Relaxed structures from a DFT study of Ti(NMe2)4 adsorbed on Ru(0001), with a full layer of H in fcc hollows

They can include metastable forms and reference structures, such as a clean host or a free molecule. Learned potentials proposed many of the starting structures, and made any amorphous part.

A slab (C8H40N4Ru64Ti), relaxed in r2SCAN+rVV10 with the first 32 atoms held:
117
Lattice="10.788 0 0 -5.394 9.3427 0 0 0 31" pbc="T T F"
Ru 0 1.557 5
Ru 2.697 1.557 5
Ru 5.394 1.557 5
Ru 8.091 1.557 5
Ru -1.349 3.893 5
Ru 1.349 3.893 5
Ru 4.045 3.893 5
Ru 6.743 3.893 5
Ru -2.697 6.229 5
Ru 0 6.229 5
Ru 2.697 6.229 5
Ru 5.394 6.229 5
Ru -4.045 8.564 5
Ru -1.349 8.564 5
Ru 1.349 8.564 5
Ru 4.045 8.564 5
Ru 1.349 0.779 7.126
Ru 4.045 0.779 7.126
Ru 6.743 0.779 7.126
Ru 9.44 0.779 7.126
Ru 0 3.114 7.126
Ru 2.697 3.114 7.126
Ru 5.394 3.114 7.126
Ru 8.091 3.114 7.126
Ru -1.349 5.45 7.126
Ru 1.349 5.45 7.126
Ru 4.045 5.45 7.126
Ru 6.743 5.45 7.126
Ru -2.697 7.786 7.126
Ru 0 7.786 7.126
Ru 2.697 7.786 7.126
Ru 5.394 7.786 7.126
Ru 0.006 1.554 9.231
Ru 2.702 1.554 9.233
Ru 5.399 1.554 9.231
Ru 8.096 1.554 9.233
Ru -1.344 3.89 9.233
Ru 1.354 3.891 9.232
Ru 4.049 3.891 9.232
Ru 6.748 3.89 9.233
Ru -2.692 6.226 9.231
Ru 0.006 6.226 9.236
Ru 2.702 6.226 9.227
Ru 5.398 6.225 9.236
Ru -4.041 8.561 9.23
Ru -1.343 8.562 9.229
Ru 1.353 8.561 9.231
Ru 4.051 8.561 9.232
Ru 1.355 0.772 11.337
Ru 4.054 0.772 11.337
Ru 6.748 0.774 11.338
Ru 9.448 0.774 11.338
Ru 0.008 3.108 11.335
Ru 2.705 3.113 11.34
Ru 5.401 3.108 11.335
Ru 8.098 3.111 11.338
Ru -1.344 5.447 11.338
Ru 1.361 5.443 11.341
Ru 4.048 5.444 11.341
Ru 6.753 5.446 11.337
Ru -2.69 7.781 11.336
Ru 0.007 7.784 11.338
Ru 2.705 7.779 11.33
Ru 5.402 7.784 11.338
H 8.101 0.003 12.363
H 1.373 2.323 12.364
H 4.041 2.322 12.365
H 6.761 2.325 12.373
H 9.439 2.324 12.372
H -2.688 4.657 12.38
H 0.02 4.676 12.35
H 2.705 4.654 12.388
H 5.394 4.675 12.351
H -4.035 7.011 12.369
H -1.339 7.011 12.369
H 1.342 6.997 12.364
H 4.069 6.998 12.366
H -5.386 9.338 12.38
H -2.686 9.337 12.374
H 0.012 9.338 12.38
H 0.198 3.348 14.191
H 5.206 3.362 14.217
H 2.676 7.427 14.232
H -0.781 5.588 14.3
H 6.159 5.615 14.31
H 3.571 8.77 14.947
H 1.792 8.772 14.955
C 0.701 3.576 15.145
C 2.681 8.134 15.074
H 1.611 2.97 15.181
H 3.796 2.977 15.21
C 4.699 3.594 15.168
C -0.206 5.784 15.219
C 5.575 5.814 15.223
H 0.032 6.849 15.244
H 5.324 6.877 15.234
N 0.997 4.983 15.267
N 4.383 4.998 15.274
H 0.03 3.232 15.949
H 5.372 3.268 15.977
Ti 2.686 5.556 16.029
H -0.876 5.557 16.064
H 6.244 5.608 16.075
N 2.686 7.421 16.331
C 2.704 8.276 17.489
H 1.825 8.936 17.514
H 3.594 8.923 17.495
N 2.682 4.778 17.771
H 0.593 4.687 17.933
H 4.771 4.748 17.951
H 2.709 7.673 18.397
C 1.485 4.446 18.512
C 3.881 4.482 18.523
H 1.452 3.376 18.765
H 3.944 3.414 18.778
H 1.436 5.003 19.459
H 3.906 5.042 19.469

A slab (C8H40N4Ru64Ti), relaxed in r2SCAN+rVV10 with the first 32 atoms held:
117
Lattice="10.788 0 0 -5.394 9.3427 0 0 0 31" pbc="T T F"
Ru 0 1.557 5
Ru 2.697 1.557 5
Ru 5.394 1.557 5
Ru 8.091 1.557 5
Ru -1.349 3.893 5
Ru 1.349 3.893 5
Ru 4.045 3.893 5
Ru 6.743 3.893 5
Ru -2.697 6.229 5
Ru 0 6.229 5
Ru 2.697 6.229 5
Ru 5.394 6.229 5
Ru -4.045 8.564 5
Ru -1.349 8.564 5
Ru 1.349 8.564 5
Ru 4.045 8.564 5
Ru 1.349 0.779 7.126
Ru 4.045 0.779 7.126
Ru 6.743 0.779 7.126
Ru 9.44 0.779 7.126
Ru 0 3.114 7.126
Ru 2.697 3.114 7.126
Ru 5.394 3.114 7.126
Ru 8.091 3.114 7.126
Ru -1.349 5.45 7.126
Ru 1.349 5.45 7.126
Ru 4.045 5.45 7.126
Ru 6.743 5.45 7.126
Ru -2.697 7.786 7.126
Ru 0 7.786 7.126
Ru 2.697 7.786 7.126
Ru 5.394 7.786 7.126
Ru 0.006 1.555 9.236
Ru 2.702 1.555 9.227
Ru 5.398 1.554 9.236
Ru 8.096 1.555 9.231
Ru -1.343 3.89 9.229
Ru 1.353 3.89 9.231
Ru 4.051 3.89 9.232
Ru 6.747 3.89 9.23
Ru -2.692 6.226 9.233
Ru 0.005 6.226 9.231
Ru 2.702 6.226 9.233
Ru 5.4 6.226 9.231
Ru -4.04 8.562 9.233
Ru -1.345 8.562 9.233
Ru 1.354 8.562 9.233
Ru 4.05 8.562 9.233
Ru 1.361 0.772 11.342
Ru 4.048 0.773 11.341
Ru 6.753 0.775 11.338
Ru 9.445 0.776 11.338
Ru 0.008 3.113 11.338
Ru 2.705 3.108 11.33
Ru 5.402 3.113 11.338
Ru 8.098 3.11 11.336
Ru -1.34 5.444 11.337
Ru 1.354 5.446 11.338
Ru 4.055 5.446 11.338
Ru 6.749 5.444 11.337
Ru -2.689 7.785 11.341
Ru 0.007 7.78 11.336
Ru 2.704 7.783 11.338
Ru 5.402 7.779 11.336
H 0.02 0.003 12.351
H 5.394 0.004 12.352
H -1.339 2.341 12.369
H 1.343 2.326 12.365
H 4.069 2.327 12.366
H 6.754 2.34 12.369
H -2.686 4.666 12.373
H 0.012 4.667 12.38
H 2.708 4.675 12.362
H 5.401 4.667 12.38
H -4.022 6.995 12.367
H -1.352 6.994 12.366
H 1.366 6.997 12.373
H 4.046 6.996 12.373
H -2.688 9.326 12.388
H 2.706 9.329 12.38
H 2.702 2.788 14.23
H 5.589 8.048 14.219
H -0.208 8.067 14.233
H 6.15 0.975 14.322
H 10.011 0.951 14.296
H 1.794 4.132 14.927
H 3.573 4.144 14.952
C 2.686 3.501 15.067
C -0.201 1.16 15.211
C 5.576 1.173 15.24
H 0.043 2.224 15.217
H -3.798 7.678 15.23
H -1.612 7.688 15.235
C -4.703 8.289 15.174
C -0.706 8.299 15.187
N 0.996 0.353 15.274
N 4.381 0.363 15.3
H 5.329 2.237 15.258
Ti 2.684 0.929 16.043
H -0.029 7.968 15.992
H 5.404 7.964 15.978
H 6.251 0.961 16.086
H 9.913 0.953 16.059
N 2.673 2.798 16.329
C 2.653 3.661 17.48
H 1.765 4.309 17.48
H 3.534 4.319 17.503
N 2.675 0.17 17.792
H 4.762 0.07 17.973
H 0.584 0.156 17.954
H 2.644 3.065 18.393
C -3.926 9.235 18.537
C -1.531 9.185 18.548
H -1.506 8.119 18.818
H -3.999 8.17 18.806
H 3.908 0.414 19.488
H 1.438 0.465 19.476

A slab (C8H40N4Ru64Ti), relaxed in r2SCAN+rVV10 with the first 32 atoms held:
117
Lattice="10.788 0 0 -5.394 9.3427 0 0 0 31" pbc="T T F"
Ru 0 1.557 5
Ru 2.697 1.557 5
Ru 5.394 1.557 5
Ru 8.091 1.557 5
Ru -1.349 3.893 5
Ru 1.349 3.893 5
Ru 4.045 3.893 5
Ru 6.743 3.893 5
Ru -2.697 6.229 5
Ru 0 6.229 5
Ru 2.697 6.229 5
Ru 5.394 6.229 5
Ru -4.045 8.564 5
Ru -1.349 8.564 5
Ru 1.349 8.564 5
Ru 4.045 8.564 5
Ru 1.349 0.779 7.126
Ru 4.045 0.779 7.126
Ru 6.743 0.779 7.126
Ru 9.44 0.779 7.126
Ru 0 3.114 7.126
Ru 2.697 3.114 7.126
Ru 5.394 3.114 7.126
Ru 8.091 3.114 7.126
Ru -1.349 5.45 7.126
Ru 1.349 5.45 7.126
Ru 4.045 5.45 7.126
Ru 6.743 5.45 7.126
Ru -2.697 7.786 7.126
Ru 0 7.786 7.126
Ru 2.697 7.786 7.126
Ru 5.394 7.786 7.126
Ru 0.005 1.554 9.236
Ru 2.701 1.554 9.234
Ru 5.4 1.555 9.233
Ru 8.097 1.554 9.231
Ru -1.343 3.889 9.232
Ru 1.353 3.89 9.234
Ru 4.051 3.889 9.232
Ru 6.748 3.892 9.231
Ru -2.692 6.226 9.235
Ru 0.004 6.225 9.23
Ru 2.702 6.226 9.233
Ru 5.4 6.225 9.231
Ru -4.041 8.56 9.231
Ru -1.344 8.562 9.227
Ru 1.353 8.562 9.23
Ru 4.051 8.562 9.232
Ru 1.358 0.773 11.343
Ru 4.051 0.773 11.334
Ru 6.753 0.775 11.337
Ru 9.447 0.772 11.34
Ru 0.006 3.11 11.339
Ru 2.707 3.11 11.338
Ru 5.402 3.111 11.338
Ru 8.099 3.11 11.336
Ru -1.338 5.446 11.339
Ru 1.354 5.445 11.337
Ru 4.053 5.444 11.336
Ru 6.75 5.443 11.338
Ru -2.691 7.783 11.337
Ru 0.007 7.78 11.333
Ru 2.702 7.783 11.337
Ru 5.402 7.784 11.334
H 0.009 0.002 12.377
H 2.703 0 12.375
H -1.344 2.326 12.373
H 1.351 2.315 12.358
H 4.075 2.316 12.363
H 6.751 2.33 12.375
H -2.68 4.661 12.371
H 0.014 4.669 12.38
H 2.708 4.688 12.367
H 5.396 4.665 12.38
H -4.022 7.01 12.36
H -1.344 7.001 12.373
H 1.358 7.003 12.373
H 4.037 6.993 12.358
H 0.018 9.337 12.355
H 2.708 9.334 12.38
H 2.659 3.07 14.12
H 5.253 7.264 14.208
H -1.406 8.998 14.324
H 0.247 2.529 14.426
H 7.309 5.91 14.378
H 5.494 0.35 14.931
H -0.144 7.931 14.942
H 3.855 2.229 15.121
C 2.841 2.633 15.119
C -0.643 8.899 15.108
C 5.461 7.606 15.234
H 5.006 8.595 15.344
N 1.87 1.617 15.43
C 0.527 2.151 15.422
C -3.3 6.343 15.374
H -2.221 6.403 15.529
N -3.91 7.645 15.501
H -0.205 1.391 15.705
H 2.797 3.471 15.834
H 4.939 6.914 15.915
H 0.428 2.992 16.126
H 7.073 5.633 16.108
Ti -3.116 9.232 16.233
N -1.248 8.992 16.417
H 5.847 0.314 17.466
H 0.205 7.905 17.484
C -0.318 8.873 17.507
N -3.826 9.325 18.001
H 6.211 7.379 18.145
H 2.197 1.978 18.179
H -0.844 8.955 18.458
C -4.51 8.29 18.74
C 1.677 1.211 18.758
H 0.687 1.606 19.032
H 5.258 8.6 19.016
H 2.236 1.057 19.693
H -3.983 8.051 19.675

A slab (C8H40N4Ru64Ti), relaxed in r2SCAN+rVV10 with the first 32 atoms held:
117
Lattice="10.788 0 0 -5.394 9.3427 0 0 0 31" pbc="T T F"
Ru 0 1.557 5
Ru 2.697 1.557 5
Ru 5.394 1.557 5
Ru 8.091 1.557 5
Ru -1.349 3.893 5
Ru 1.349 3.893 5
Ru 4.045 3.893 5
Ru 6.743 3.893 5
Ru -2.697 6.229 5
Ru 0 6.229 5
Ru 2.697 6.229 5
Ru 5.394 6.229 5
Ru -4.045 8.564 5
Ru -1.349 8.564 5
Ru 1.349 8.564 5
Ru 4.045 8.564 5
Ru 1.349 0.779 7.126
Ru 4.045 0.779 7.126
Ru 6.743 0.779 7.126
Ru 9.44 0.779 7.126
Ru 0 3.114 7.126
Ru 2.697 3.114 7.126
Ru 5.394 3.114 7.126
Ru 8.091 3.114 7.126
Ru -1.349 5.45 7.126
Ru 1.349 5.45 7.126
Ru 4.045 5.45 7.126
Ru 6.743 5.45 7.126
Ru -2.697 7.786 7.126
Ru 0 7.786 7.126
Ru 2.697 7.786 7.126
Ru 5.394 7.786 7.126
Ru 0.004 1.555 9.231
Ru 2.701 1.554 9.234
Ru 5.398 1.555 9.232
Ru 8.096 1.556 9.232
Ru -1.344 3.89 9.235
Ru 1.353 3.89 9.229
Ru 4.051 3.891 9.233
Ru 6.748 3.89 9.232
Ru -2.692 6.226 9.233
Ru 0.004 6.225 9.23
Ru 2.702 6.225 9.231
Ru 5.399 6.226 9.23
Ru -4.041 8.562 9.235
Ru -1.344 8.562 9.234
Ru 1.353 8.562 9.232
Ru 4.051 8.561 9.232
Ru 1.355 0.776 11.342
Ru 4.054 0.776 11.338
Ru 6.748 0.775 11.336
Ru 9.45 0.774 11.334
Ru 0.009 3.108 11.338
Ru 2.703 3.108 11.335
Ru 5.404 3.11 11.339
Ru 8.098 3.11 11.339
Ru -1.339 5.448 11.338
Ru 1.354 5.447 11.334
Ru 4.055 5.448 11.337
Ru 6.749 5.446 11.337
Ru -2.689 7.779 11.338
Ru 0.007 7.78 11.337
Ru 2.705 7.779 11.337
Ru 5.399 7.782 11.34
H -1.324 2.334 12.363
H 1.36 2.326 12.373
H 4.054 2.349 12.368
H 6.747 2.325 12.379
H -2.689 4.677 12.367
H 0.007 4.661 12.373
H 2.711 4.674 12.354
H 5.404 4.664 12.376
H -1.334 7.003 12.38
H 1.36 7.001 12.374
H 4.054 7.003 12.379
H 6.746 6.997 12.371
H -5.382 9.332 12.379
H -2.702 9.341 12.357
H 0.025 9.328 12.37
H 2.694 9.326 12.358
H 3.928 0.663 14.194
H 8.707 1 14.255
H 8.695 3.454 14.333
H 1.713 3.576 14.304
H -3.203 8.257 14.369
H 3.086 4.483 14.944
H 1.465 5.215 14.907
C 2.014 4.278 15.094
C 3.6 1.028 15.184
H 3.808 2.099 15.227
C 9.149 1.023 15.262
C -1.588 3.412 15.311
C -3.47 8.683 15.349
H 9.734 0.106 15.382
N 2.202 0.756 15.408
H -0.946 4.291 15.397
N -0.821 2.197 15.454
H -4.53 8.478 15.518
H 4.237 0.52 15.928
H 8.316 0.989 15.983
H 8.411 3.483 16.078
H -2.895 8.129 16.109
Ti 0.945 2.016 16.193
N 1.735 3.722 16.397
C 2.109 4.572 17.496
H 3.186 4.796 17.483
H 1.579 5.535 17.457
N 0.634 1.362 17.959
H 2.581 0.601 18.138
H 9.432 1.999 18.113
H 1.869 4.086 18.442
C 1.66 0.68 18.718
C -0.6 1.48 18.703
H 9.79 0.492 18.982
H -4.05 9.005 18.997
H -0.45 2.042 19.637
H 1.89 1.215 19.651

A slab (C8H40N4Ru64Ti), relaxed in r2SCAN+rVV10 with the first 32 atoms held:
117
Lattice="10.788 0 0 -5.394 9.3427 0 0 0 31" pbc="T T F"
Ru 0 1.557 5
Ru 2.697 1.557 5
Ru 5.394 1.557 5
Ru 8.091 1.557 5
Ru -1.349 3.893 5
Ru 1.349 3.893 5
Ru 4.045 3.893 5
Ru 6.743 3.893 5
Ru -2.697 6.229 5
Ru 0 6.229 5
Ru 2.697 6.229 5
Ru 5.394 6.229 5
Ru -4.045 8.564 5
Ru -1.349 8.564 5
Ru 1.349 8.564 5
Ru 4.045 8.564 5
Ru 1.349 0.779 7.126
Ru 4.045 0.779 7.126
Ru 6.743 0.779 7.126
Ru 9.44 0.779 7.126
Ru 0 3.114 7.126
Ru 2.697 3.114 7.126
Ru 5.394 3.114 7.126
Ru 8.091 3.114 7.126
Ru -1.349 5.45 7.126
Ru 1.349 5.45 7.126
Ru 4.045 5.45 7.126
Ru 6.743 5.45 7.126
Ru -2.697 7.786 7.126
Ru 0 7.786 7.126
Ru 2.697 7.786 7.126
Ru 5.394 7.786 7.126
Ru 0.004 1.555 9.236
Ru 2.703 1.555 9.226
Ru 5.399 1.552 9.232
Ru 8.096 1.553 9.237
Ru -1.342 3.891 9.235
Ru 1.352 3.892 9.233
Ru 4.051 3.89 9.231
Ru 6.746 3.892 9.238
Ru -2.69 6.228 9.237
Ru 0.006 6.225 9.232
Ru 2.701 6.227 9.235
Ru 5.4 6.225 9.231
Ru -4.041 8.56 9.228
Ru -1.342 8.561 9.229
Ru 1.355 8.561 9.231
Ru 4.048 8.562 9.234
Ru 1.38 0.763 11.311
Ru 4.03 0.761 11.315
Ru 6.755 0.774 11.337
Ru 9.444 0.781 11.34
Ru 0 3.107 11.34
Ru 2.706 3.088 11.34
Ru 5.405 3.113 11.333
Ru 8.101 3.111 11.34
Ru -1.342 5.441 11.341
Ru 4.058 5.447 11.336
Ru 6.752 5.444 11.342
Ru 1.354 5.45 11.339
Ru -2.691 7.807 11.312
Ru -0.004 7.789 11.34
Ru 2.702 7.781 11.343
Ru 5.418 7.786 11.339
H 2.706 4.654 12.347
H -5.368 9.335 12.348
H -1.33 2.326 12.393
H 1.371 2.314 12.376
H 4.036 2.309 12.37
H 6.754 2.328 12.364
H -2.686 4.676 12.386
H 0.013 4.668 12.377
H 5.408 4.66 12.377
H -4.033 7.022 12.378
H -1.335 7.012 12.359
H 1.356 7 12.383
H 4.061 7.008 12.37
H -0.024 9.334 12.371
H 2.708 9.332 12.385
H 2.705 0.771 13.801
H 3.828 5.33 14.237
H 5.176 2.215 14.266
H 1.507 4.432 14.28
H -2.465 7.818 14.313
H -4.587 8.783 14.457
H 6.381 1.012 14.707
H 0.597 1.172 14.723
H -1 8.726 14.709
N 2.606 0.513 14.803
C 1.159 0.294 15.042
C 5.901 1.938 15.048
C -2.047 8.584 14.973
H 6.656 2.735 15.064
C 1.703 4.128 15.314
C 3.982 4.942 15.252
H 5.027 4.647 15.35
H 1.073 3.253 15.521
N 3.109 3.819 15.514
H 1.378 4.938 15.983
H 3.776 5.758 15.96
H -2.133 8.25 16.008
H 0.994 0.109 16.104
Ti 3.421 2.071 16.078
N 5.246 1.779 16.336
H 6.635 0.467 17.214
C 6.136 1.426 17.41
H 6.923 2.183 17.53
N 2.553 1.839 17.746
H -1.85 9.329 17.88
H 1.503 3.634 17.97
C 2.807 0.584 18.424
H 5.59 1.35 18.352
C 1.645 2.685 18.484
H -3.502 9.324 18.522
H 0.662 2.206 18.606
H 3.204 0.75 19.435
H 2.033 2.894 19.49

A slab (C8H40N4Ru64Ti), relaxed in rev-vdW-DF2 with the first 32 atoms held:
117
Lattice="10.8452 0 0 -5.4226 9.3922 0 0 0 31.1643" pbc="T T F"
Ru 0 1.565 5.027
Ru 2.711 1.565 5.027
Ru 5.423 1.565 5.027
Ru 8.134 1.565 5.027
Ru -1.356 3.914 5.027
Ru 1.356 3.914 5.027
Ru 4.066 3.914 5.027
Ru 6.779 3.914 5.027
Ru -2.711 6.262 5.027
Ru 0 6.262 5.027
Ru 2.711 6.262 5.027
Ru 5.423 6.262 5.027
Ru -4.066 8.609 5.027
Ru -1.356 8.609 5.027
Ru 1.356 8.609 5.027
Ru 4.066 8.609 5.027
Ru 1.356 0.783 7.164
Ru 4.066 0.783 7.164
Ru 6.779 0.783 7.164
Ru 9.49 0.783 7.164
Ru 0 3.131 7.164
Ru 2.711 3.131 7.164
Ru 5.423 3.131 7.164
Ru 8.134 3.131 7.164
Ru -1.356 5.479 7.164
Ru 1.356 5.479 7.164
Ru 4.066 5.479 7.164
Ru 6.779 5.479 7.164
Ru -2.711 7.827 7.164
Ru 0 7.827 7.164
Ru 2.711 7.827 7.164
Ru 5.423 7.827 7.164
Ru 0.005 1.563 9.283
Ru 2.716 1.563 9.276
Ru 5.427 1.562 9.283
Ru 8.139 1.563 9.281
Ru -1.35 3.911 9.279
Ru 1.36 3.911 9.28
Ru 4.072 3.911 9.28
Ru 6.783 3.911 9.279
Ru -2.707 6.259 9.282
Ru 0.005 6.259 9.28
Ru 2.716 6.259 9.281
Ru 5.428 6.259 9.28
Ru -4.061 8.607 9.28
Ru -1.351 8.607 9.28
Ru 1.361 8.607 9.281
Ru 4.072 8.607 9.281
Ru 1.367 0.777 11.397
Ru 4.069 0.778 11.397
Ru 6.788 0.78 11.396
Ru 9.495 0.781 11.397
Ru 0.007 3.129 11.396
Ru 2.718 3.125 11.389
Ru 5.43 3.129 11.396
Ru 8.141 3.127 11.396
Ru -1.348 5.473 11.396
Ru 1.361 5.475 11.397
Ru 4.075 5.475 11.397
Ru 6.784 5.474 11.396
Ru -2.704 7.826 11.397
Ru 0.006 7.822 11.395
Ru 2.718 7.824 11.397
Ru 5.43 7.821 11.396
H 0.02 0.003 12.423
H 5.422 0.003 12.423
H 1.354 2.339 12.434
H 4.085 2.339 12.436
H 6.787 2.349 12.44
H -1.346 2.35 12.44
H -2.701 4.692 12.442
H 0.012 4.691 12.447
H 2.721 4.697 12.432
H 5.43 4.691 12.447
H -4.046 7.035 12.436
H -1.357 7.034 12.436
H 1.37 7.036 12.443
H 4.069 7.035 12.442
H 2.719 9.382 12.447
H -2.703 9.382 12.455
H 5.687 8.065 14.327
H 10.109 0.942 14.412
H 6.085 0.994 14.443
H 2.687 2.761 14.374
H -0.302 8.103 14.354
H 1.757 4.112 15.066
H 3.549 4.141 15.096
C 2.661 3.484 15.211
C -4.726 8.286 15.327
C -0.743 8.314 15.35
C -0.22 1.108 15.381
C 5.566 1.151 15.411
H -3.814 7.676 15.43
H -1.648 7.693 15.445
N 0.98 0.303 15.488
N 4.376 0.328 15.514
H 0.013 2.18 15.461
H 5.316 2.219 15.493
H 5.383 7.931 16.08
H -0.009 7.967 16.108
H 6.299 0.903 16.208
H 9.892 0.851 16.177
Ti 2.67 0.905 16.251
N 2.652 2.792 16.485
C 2.63 3.671 17.629
H 1.733 4.323 17.622
H 3.515 4.339 17.643
N 2.664 0.196 18.033
H 4.761 0.101 18.21
H 0.561 0.168 18.19
H 2.625 3.084 18.557
C -3.969 9.322 18.786
C -1.565 9.284 18.798
H -1.54 8.217 19.104
H -4.032 8.257 19.091
H 1.415 0.535 19.715
H 3.905 0.495 19.727

A slab (C8H40N4Ru64Ti), relaxed in vdW-DF2 with the first 32 atoms held:
117
Lattice="11.1785 0 0 -5.5893 9.6809 0 0 0 32.1222" pbc="T T F"
Ru 0 1.613 5.181
Ru 2.795 1.613 5.181
Ru 5.589 1.613 5.181
Ru 8.384 1.613 5.181
Ru -1.398 4.034 5.181
Ru 1.398 4.034 5.181
Ru 4.191 4.034 5.181
Ru 6.987 4.034 5.181
Ru -2.795 6.455 5.181
Ru 0 6.455 5.181
Ru 2.795 6.455 5.181
Ru 5.589 6.455 5.181
Ru -4.191 8.874 5.181
Ru -1.398 8.874 5.181
Ru 1.398 8.874 5.181
Ru 4.191 8.874 5.181
Ru 1.398 0.807 7.384
Ru 4.191 0.807 7.384
Ru 6.987 0.807 7.384
Ru 9.782 0.807 7.384
Ru 0 3.227 7.384
Ru 2.795 3.227 7.384
Ru 5.589 3.227 7.384
Ru 8.384 3.227 7.384
Ru -1.398 5.647 7.384
Ru 1.398 5.647 7.384
Ru 4.191 5.647 7.384
Ru 6.987 5.647 7.384
Ru -2.795 8.068 7.384
Ru 0 8.068 7.384
Ru 2.795 8.068 7.384
Ru 5.589 8.068 7.384
Ru 0.006 1.611 9.568
Ru 2.8 1.61 9.561
Ru 5.595 1.611 9.567
Ru 8.39 1.611 9.566
Ru -1.391 4.031 9.565
Ru 1.402 4.031 9.565
Ru 4.199 4.031 9.565
Ru 6.992 4.031 9.565
Ru -2.789 6.451 9.568
Ru 0.005 6.45 9.565
Ru 2.8 6.451 9.567
Ru 5.595 6.45 9.565
Ru -4.186 8.871 9.565
Ru -1.392 8.871 9.565
Ru 1.404 8.871 9.567
Ru 4.197 8.871 9.567
Ru 1.41 0.802 11.745
Ru 4.193 0.802 11.745
Ru 6.997 0.804 11.746
Ru 9.785 0.805 11.747
Ru 0.007 3.225 11.748
Ru 2.802 3.221 11.738
Ru 5.596 3.225 11.747
Ru 8.391 3.222 11.748
Ru -1.389 5.642 11.748
Ru 1.402 5.644 11.749
Ru 4.2 5.644 11.749
Ru 6.992 5.643 11.748
Ru -2.787 8.067 11.748
Ru 0.006 8.062 11.745
Ru 2.802 8.065 11.749
Ru 5.597 8.062 11.745
H 0.013 0.001 12.752
H 5.59 0.001 12.753
H -1.389 2.421 12.771
H 1.397 2.413 12.764
H 4.205 2.414 12.765
H 6.992 2.42 12.77
H -2.788 4.837 12.77
H 0.009 4.836 12.777
H 2.802 4.841 12.763
H 5.593 4.836 12.777
H -4.178 7.256 12.768
H -1.398 7.255 12.768
H 1.407 7.256 12.772
H 4.195 7.255 12.772
H -2.788 9.675 12.782
H 2.801 9.674 12.777
H 10.598 0.948 14.924
H 6.133 1.004 14.929
H 2.778 2.868 14.877
H 6.028 8.346 14.897
H -0.439 8.381 14.922
H 1.864 4.213 15.577
H 3.643 4.236 15.596
C 2.761 3.586 15.704
C -0.13 1.116 15.912
C 5.687 1.17 15.919
C -4.776 8.56 15.908
C -0.803 8.595 15.937
H 0.096 2.18 16.008
H 5.441 2.229 16.011
N 1.086 0.31 16.091
N 4.488 0.342 16.113
H -3.871 7.966 16.057
H -1.694 7.985 16.105
H 5.642 8.205 16.622
H -0.026 8.262 16.643
H 6.461 0.929 16.667
H 10.285 0.856 16.664
Ti 2.78 0.953 16.871
N 2.756 2.883 16.995
C 2.731 3.793 18.141
H 1.837 4.435 18.12
H 3.608 4.457 18.141
N 2.777 0.303 18.71
H 4.88 0.186 18.896
H 0.67 0.281 18.888
H 2.727 3.224 19.07
C 3.985 0.003 19.491
C 1.554 0.058 19.486
H -1.592 8.633 19.821
H -4.097 8.69 19.815
H 4.039 0.628 20.394
H 1.525 0.685 20.39

A slab (C8H40N4Ru64Ti), relaxed in rev-vdW-DF2 with the first 32 atoms held:
117
Lattice="10.8452 0 0 -5.4226 9.3922 0 0 0 31.1643" pbc="T T F"
Ru 0 1.565 5.027
Ru 2.711 1.565 5.027
Ru 5.423 1.565 5.027
Ru 8.134 1.565 5.027
Ru -1.356 3.914 5.027
Ru 1.356 3.914 5.027
Ru 4.066 3.914 5.027
Ru 6.779 3.914 5.027
Ru -2.711 6.262 5.027
Ru 0 6.262 5.027
Ru 2.711 6.262 5.027
Ru 5.423 6.262 5.027
Ru -4.066 8.609 5.027
Ru -1.356 8.609 5.027
Ru 1.356 8.609 5.027
Ru 4.066 8.609 5.027
Ru 1.356 0.783 7.164
Ru 4.066 0.783 7.164
Ru 6.779 0.783 7.164
Ru 9.49 0.783 7.164
Ru 0 3.131 7.164
Ru 2.711 3.131 7.164
Ru 5.423 3.131 7.164
Ru 8.134 3.131 7.164
Ru -1.356 5.479 7.164
Ru 1.356 5.479 7.164
Ru 4.066 5.479 7.164
Ru 6.779 5.479 7.164
Ru -2.711 7.827 7.164
Ru 0 7.827 7.164
Ru 2.711 7.827 7.164
Ru 5.423 7.827 7.164
Ru 0.003 1.563 9.284
Ru 2.717 1.563 9.274
Ru 5.428 1.56 9.28
Ru 8.139 1.562 9.285
Ru -1.349 3.911 9.284
Ru 1.359 3.912 9.282
Ru 4.072 3.91 9.279
Ru 6.782 3.912 9.286
Ru -2.704 6.26 9.284
Ru 0.006 6.258 9.281
Ru 2.716 6.26 9.283
Ru 5.429 6.258 9.279
Ru -4.062 8.606 9.276
Ru -1.35 8.607 9.278
Ru 1.362 8.606 9.28
Ru 4.07 8.607 9.282
Ru 1.387 0.767 11.371
Ru 4.05 0.766 11.376
Ru 6.789 0.778 11.395
Ru 9.494 0.784 11.399
Ru 0 3.125 11.399
Ru 2.72 3.106 11.398
Ru 5.433 3.128 11.392
Ru 8.143 3.128 11.399
Ru -1.35 5.471 11.4
Ru 1.36 5.479 11.398
Ru 4.078 5.476 11.394
Ru 6.788 5.474 11.4
Ru -2.706 7.848 11.371
Ru -0.004 7.831 11.399
Ru 2.716 7.823 11.402
Ru 5.445 7.828 11.397
H 1.376 2.325 12.442
H 4.061 2.322 12.442
H 6.789 2.342 12.433
H 0.014 4.692 12.448
H 2.721 4.682 12.417
H 5.436 4.685 12.441
H 1.361 7.039 12.449
H 4.082 7.043 12.439
H -4.055 7.058 12.444
H -1.346 7.05 12.429
H -5.395 9.384 12.416
H -0.025 9.382 12.439
H -1.339 2.339 12.46
H -2.702 4.699 12.454
H 2.722 9.383 12.452
H 2.693 0.753 13.89
H 3.978 5.265 14.326
H 5.242 2.131 14.356
H 1.605 4.467 14.381
H -2.593 7.824 14.393
H -4.693 8.887 14.533
H 6.414 0.878 14.805
H 0.595 1.24 14.837
H -1.083 8.683 14.786
N 2.583 0.489 14.901
C 1.124 0.326 15.139
C 5.954 1.824 15.149
C -2.141 8.577 15.059
H 6.741 2.602 15.182
C 1.791 4.154 15.424
C 4.106 4.884 15.356
H 5.147 4.555 15.473
H 1.122 3.3 15.635
N 3.189 3.791 15.627
H 1.496 4.985 16.095
H 3.918 5.724 16.053
H -2.231 8.236 16.1
H 0.949 0.126 16.205
Ti 3.452 2.023 16.19
N 5.281 1.674 16.433
H 6.626 0.299 17.308
C 6.152 1.279 17.514
H 6.969 2.014 17.65
N 2.593 1.832 17.878
H -1.985 9.285 17.987
H 1.684 3.713 18.123
H 5.594 1.209 18.457
C 2.764 0.556 18.553
C 1.765 2.747 18.636
H 1.797 0.029 18.68
H 0.743 2.342 18.781
H 3.204 0.69 19.561
H 2.191 2.925 19.643
